Relaxed surfaces of AlCo2Si2 (P-3m1)

Miller indices refer to the conventional cell with roughly a = 3.9 Å, c = 4.7 Å. A slab's termination, or an adsorbate's site, needn't be the most stable one. Unless it was free, the lattice is the bulk crystal's, which may come from another functional.

A (0001) slab (3 Al, 6 Co and 6 Si atoms), relaxed in r2SCAN:
15
Lattice="3.8935 0 0 -1.9467 3.3718 0 0 0 26.3782" pbc="T T F"
Si 0 2.248 7.075
Co 1.947 1.124 7.823
Al 0 0 8.507
Co 0 2.248 9.366
Si 1.947 1.124 10.176
Si 0 2.248 11.596
Co 1.947 1.124 12.45
Al 0 0 13.189
Co 0 2.248 13.928
Si 1.947 1.124 14.783
Si 0 2.248 16.203
Co 1.947 1.124 17.012
Al 0 0 17.872
Co 0 2.248 18.555
Si 1.947 1.124 19.304

A (11-20) slab (6 Al, 12 Co and 12 Si atoms), relaxed in r2SCAN:
30
Lattice="4.5835 0 0 0 6.7437 0 0 0 23.7537" pbc="T T F"
Al 0 0 6.883
Si 1.615 2.297 7.073
Co 3.882 2.267 7.056
Si 2.968 4.447 7.073
Co 0.701 4.477 7.056
Si 3 1.124 8.909
Si 1.584 5.62 8.909
Co 0.748 1.097 8.975
Al 0 3.372 8.973
Co 3.835 5.646 8.975
Al 0 0 10.912
Si 1.601 2.238 10.897
Co 3.844 2.247 10.902
Co 0.74 4.496 10.902
Si 2.982 4.506 10.897
Al 0 3.372 12.842
Co 0.74 1.125 12.851
Si 2.982 1.134 12.856
Si 1.601 5.609 12.856
Co 3.844 5.619 12.851
Al 0 0 14.781
Si 1.584 2.248 14.845
Co 3.835 2.275 14.778
Co 0.748 4.469 14.778
Si 3 4.496 14.845
Co 0.701 1.105 16.698
Si 2.968 1.075 16.681
Co 3.882 5.639 16.698
Si 1.615 5.668 16.681
Al 0 3.372 16.871

A (01-11) slab (6 Al, 12 Co and 12 Si atoms), relaxed in r2SCAN:
30
Lattice="3.8935 0 0 -1.9467 5.6901 0 0 0 29.3307" pbc="T T F"
Si 1.947 3.271 7.326
Al 0 0.189 7.582
Co 0 4.479 7.552
Co 1.947 1.29 8.345
Si 0 2.626 8.776
Si 0 5.1 9.749
Co 0 0.733 10.108
Al 1.947 2 10.588
Co 0 3.27 11.075
Si 1.947 4.615 11.446
Si 0 1.372 12.428
Co 1.947 2.73 12.839
Al 0 3.99 13.322
Co 1.947 5.259 13.767
Si 1.947 0.925 14.173
Si 1.947 3.375 15.158
Co 0 4.732 15.563
Al 0 0.31 16.008
Co 1.947 1.57 16.492
Si 0 2.928 16.903
Si 0 5.376 17.885
Co 0 1.031 18.255
Al 1.947 2.301 18.743
Co 0 3.567 19.223
Si 1.947 4.89 19.582
Si 0 1.675 20.554
Co 1.947 3.01 20.985
Al 0 4.112 21.749
Co 1.947 5.512 21.779
Si 1.947 1.029 22.005

A (10-10) slab (5 Al, 10 Co and 10 Si atoms), relaxed in r2SCAN with the first 12 atoms held:
25
Lattice="3.8935 0 0 0 4.5835 0 0 0 29.7553" pbc="T T F"
Si 1.947 1.596 11.506
Co 1.947 3.842 11.506
Al 0 0 12.63
Co 1.947 0.741 13.754
Si 1.947 2.988 13.754
Si 0 1.596 14.878
Co 0 3.842 14.878
Al 1.947 0 16.002
Co 0 0.741 17.126
Si 0 2.988 17.126
Si 1.947 1.596 18.249
Co 1.947 3.842 18.249
Co 1.947 0.728 7.102
Si 1.947 2.981 7.197
Si 0 1.568 8.086
Co 0 3.843 8.087
Al 1.947 0.037 9.279
Si 0 2.994 10.344
Co 0 0.75 10.391
Al 0 0.009 19.392
Si 1.947 2.997 20.441
Co 1.947 0.75 20.538
Si 0 1.637 21.533
Co 0 3.887 21.681
Al 1.947 4.247 22.796
